Relaxed surfaces of Bi3Fe2GaO9 (Cc)

Miller indices refer to the conventional cell with roughly a = 24.3 Å, b = 5.6 Å, c = 5.6 Å, beta = 102.5°. A slab's termination, or an adsorbate's site, needn't be the most stable one. Unless it was free, the lattice is the bulk crystal's, which may come from another functional.

A (100) slab (6 Bi, 4 Fe, 2 Ga and 18 O atoms), relaxed in r2SCAN+U with the first 10 atoms held:
30
Lattice="5.5754 0 0 0 5.6359 0 0 0 24.4489" pbc="T T F"
O 1.034 2.395 11.089
O 4.541 5.213 11.089
Bi 1.38 0.186 11.421
Bi 4.196 3.004 11.421
O 2.872 1.276 12.749
O 2.703 4.094 12.749
O 0.237 0.954 13.25
Fe 1.406 2.705 13.185
O 5.339 3.772 13.25
Fe 4.169 5.523 13.185
O 1.918 2.339 7.338
O 3.657 5.156 7.338
Bi 1.498 0.155 7.485
Bi 4.078 2.973 7.485
O 5.361 1.355 8.776
O 0.215 4.173 8.776
Ga 1.355 2.675 9.202
Ga 4.221 5.492 9.202
O 2.431 0.692 9.36
O 3.145 3.51 9.36
O 1.7 2.502 15.093
O 3.875 5.32 15.094
Bi 1.297 0.227 15.439
Bi 4.278 3.045 15.439
O 5.451 1.341 16.767
O 0.124 4.159 16.767
Fe 1.522 2.776 17.005
Fe 4.053 5.594 17.005
O 2.529 1.07 17.175
O 3.046 3.888 17.175

A (100) slab (6 Bi, 4 Fe, 2 Ga and 18 O atoms), relaxed in r2SCAN+U with the first 10 atoms held:
30
Lattice="5.5754 0 0 0 5.6359 0 0 0 24.4657" pbc="T T F"
O 1.733 2.328 11.216
O 3.842 5.146 11.216
Bi 1.378 0.092 11.486
Bi 4.198 2.91 11.486
O 5.466 1.181 12.784
O 0.109 3.999 12.784
Ga 1.409 2.628 13.208
Ga 4.167 5.446 13.208
O 2.529 0.838 13.3
O 3.046 3.656 13.3
O 0.839 2.293 7.316
O 4.736 5.111 7.316
Bi 1.27 0.117 7.507
Bi 4.304 2.935 7.507
O 3.022 1.346 8.838
O 2.553 4.164 8.838
Fe 1.443 2.618 9.259
Fe 4.132 5.436 9.259
O 0.37 0.69 9.383
O 5.205 3.508 9.383
O 1.088 2.405 15.075
O 4.488 5.222 15.075
Bi 1.454 0.15 15.448
Bi 4.122 2.968 15.448
O 2.876 1.251 16.79
O 2.699 4.069 16.79
Fe 1.292 2.712 17.002
Fe 4.283 5.53 17.002
O 0.206 1.043 17.16
O 5.369 3.861 17.16

A (11-1) slab (18 Bi, 12 Fe, 6 Ga and 54 O atoms), relaxed in r2SCAN+U with the first 30 atoms held:
90
Lattice="7.9277 0 0 -3.8335 11.8544 0 0 0 24.5593" pbc="T T F"
O 0.921 1.401 11.235
O 4.431 1.902 11.232
O 4.958 5.363 11.229
O 0.469 5.871 11.227
O 1.001 9.304 11.193
O 4.463 9.82 11.208
Bi 3.081 0.076 11.524
Bi 7.025 0.076 11.544
Bi -0.851 4.044 11.54
Bi 3.121 4.044 11.532
Bi -0.818 8.009 11.499
Bi 3.124 8.01 11.522
O 0.994 3.767 12.841
O 2.842 5.888 12.835
O 4.963 7.753 12.845
O -1.097 9.837 12.822
O 1.061 11.612 12.835
O 6.767 1.92 12.877
O 2.806 1.424 13.336
Fe 0.906 1.859 13.278
Fe 4.853 1.859 13.295
Fe 0.939 5.827 13.279
Fe 4.899 5.827 13.283
O 0.522 7.759 13.327
O 2.851 9.327 13.33
Ga -2.98 9.751 13.264
Ga 0.963 9.751 13.285
O -3.409 11.618 13.346
O 4.439 3.773 13.366
O -1.12 5.387 13.365
O 5.014 1.208 7.373
O 0.283 2.015 7.36
O 1.082 5.174 7.359
O 4.242 5.968 7.359
O -2.865 9.158 7.393
O 0.358 9.901 7.412
Bi 6.965 0.149 7.544
Bi -0.76 3.939 7.536
Bi 3.023 4.128 7.549
Bi 3.205 7.934 7.542
Bi 3.143 0.007 7.569
Bi -0.917 8.082 7.555
O 2.8 2.076 8.885
O 5.133 3.756 8.867
O -1.134 6.079 8.866
O 1.183 7.727 8.869
O 2.866 10.016 8.86
O -2.717 11.618 8.864
Fe 0.908 1.804 9.308
Fe 4.838 1.883 9.291
Fe 0.88 5.835 9.294
Fe 4.922 5.771 9.284
Ga 1.005 9.729 9.287
Ga -3.04 9.765 9.297
O 6.735 1.208 9.417
O 0.256 3.727 9.436
O 2.79 5.157 9.438
O 4.246 7.691 9.42
O -1.175 9.111 9.438
O 0.361 11.584 9.446
O -2.943 9.378 15.146
O 0.526 9.837 15.128
O 4.879 1.53 15.211
O 0.61 1.88 15.214
O 0.978 5.504 15.196
O 4.585 5.878 15.21
Bi 7.137 0.042 15.544
Bi -0.723 7.954 15.475
Bi 3.122 8.101 15.482
Bi 3.02 0.196 15.551
Bi 3.226 4.005 15.588
Bi -0.906 4.171 15.57
O 1.062 7.778 16.836
O 2.817 9.88 16.777
O 2.813 1.967 16.938
O 4.991 3.777 16.904
O -1.109 5.925 16.914
O -2.883 11.573 16.904
Ga -2.772 9.706 17.045
Ga 0.926 9.88 17.016
Fe 5.002 1.801 17.128
Fe 0.86 2.039 17.124
Fe 1.082 5.82 17.103
Fe 4.867 6.009 17.125
O -0.947 9.389 17.243
O 6.877 1.546 17.273
O 0.612 3.896 17.272
O 2.953 5.532 17.279
O 4.582 7.899 17.284
O 0.655 11.728 17.256

A (10-1) slab (24 Bi, 16 Fe, 8 Ga and 72 O atoms), relaxed in r2SCAN+U with the first 48 atoms held:
120
Lattice="5.5754 0 0 0 23.7102 0 0 0 25.747" pbc="T T F"
O 1.754 0.232 11.192
O 1.055 4.091 11.185
O 1.763 8.077 11.21
O 1.034 12.087 11.192
O 1.733 15.946 11.185
O 1.025 19.932 11.21
Ga 1.379 2.094 11.454
Fe 1.397 6.018 11.463
Fe 1.406 9.986 11.47
Ga 1.409 13.949 11.454
Fe 1.391 17.873 11.463
Fe 1.382 21.842 11.47
Bi 4.166 3.812 11.763
Bi 4.187 7.777 11.8
Bi 4.196 11.745 11.796
Bi 4.198 15.667 11.763
Bi 4.176 19.632 11.8
Bi 4.167 23.601 11.796
O 5.317 1.987 12.481
O 3.051 5.936 12.503
O 5.339 9.905 12.536
O 3.046 13.842 12.481
O 5.312 17.791 12.503
O 3.024 21.76 12.536
O 2.679 2.497 12.831
O 0.109 14.352 12.831
O 0.109 6.438 12.882
O 2.703 10.401 12.865
O 2.679 18.293 12.882
O 0.084 22.256 12.865
O 3.822 0.188 14.01
O 4.521 4.048 14.003
O 3.812 8.033 14.028
O 4.541 12.043 14.01
O 3.842 15.903 14.003
O 4.551 19.889 14.028
Ga 4.196 2.051 14.272
Fe 4.179 5.974 14.281
Fe 4.169 9.943 14.288
Ga 4.167 13.906 14.272
Fe 4.184 17.829 14.281
Fe 4.194 21.798 14.288
Bi 1.41 3.768 14.581
Bi 1.388 7.733 14.617
Bi 1.38 11.702 14.614
Bi 1.378 15.623 14.581
Bi 1.399 19.589 14.617
Bi 1.408 23.557 14.614
O 0.116 21.694 7.633
O 0.462 6.101 7.717
O 4.72 19.09 7.901
O 3.963 15.658 8.149
O 3.824 0.491 8.302
O 4.506 12.102 8.324
O 3.846 8.197 8.371
O 4.584 3.997 8.511
Fe 4.394 6.183 8.64
Bi 0.923 19.964 8.551
Fe 4.291 22.363 8.646
Fe 4.202 17.502 8.711
Fe 4.151 10.044 8.798
Ga 4.163 13.906 8.809
Bi 1.211 4.134 8.866
Bi 1.501 7.758 8.897
Bi 1.486 0.03 9.004
Ga 4.224 2.193 8.97
Bi 1.234 11.943 9.055
Bi 1.476 15.932 9.058
O 2.595 5.977 9.518
O 2.651 21.881 9.476
O 0.319 1.937 9.698
O 0.193 10.019 9.69
O 2.541 13.811 9.684
O 2.688 17.856 9.749
O 2.76 10.45 9.947
O 0.039 14.251 9.918
O 0.088 17.458 9.87
O 2.859 2.477 10.126
O 5.515 22.38 10.125
O 5.478 6.476 10.181
O 0.292 1.901 15.213
O 2.532 13.731 15.182
O 0.271 17.71 15.246
O 0.223 9.717 15.277
O 2.567 5.839 15.351
O 2.53 21.679 15.399
O 5.514 14.301 15.488
O 2.992 2.586 15.641
O 5.549 6.309 15.614
O 2.91 10.533 15.652
O 2.941 18.361 15.685
O 5.453 22.27 15.671
O 1.757 0.29 16.734
O 1.077 3.905 16.836
O 0.825 11.912 16.76
O 0.892 19.769 16.765
Fe 1.38 5.918 16.941
O 1.554 15.806 16.911
Fe 1.177 21.633 16.939
O 1.565 8.003 16.962
Ga 0.774 1.951 17.12
Fe 0.463 9.695 17.19
Ga 0.462 13.88 17.22
Fe 0.707 17.606 17.182
Bi 3.43 3.499 17.58
Bi 2.868 11.777 17.65
Bi 3.411 19.078 17.685
O 4.716 1.758 17.882
O 4.576 17.337 17.899
O 4.482 9.122 17.959
O 4.463 14.083 18.088
Bi 3.075 0.097 18.405
O 2.53 5.939 18.361
O 2.095 2.062 18.549
O 1.807 13.611 18.472
O 1.753 10.149 18.563
Bi 3.003 15.452 18.58
O 1.939 17.968 18.557
O 1.793 22.073 18.591
Bi 2.831 8.173 18.761
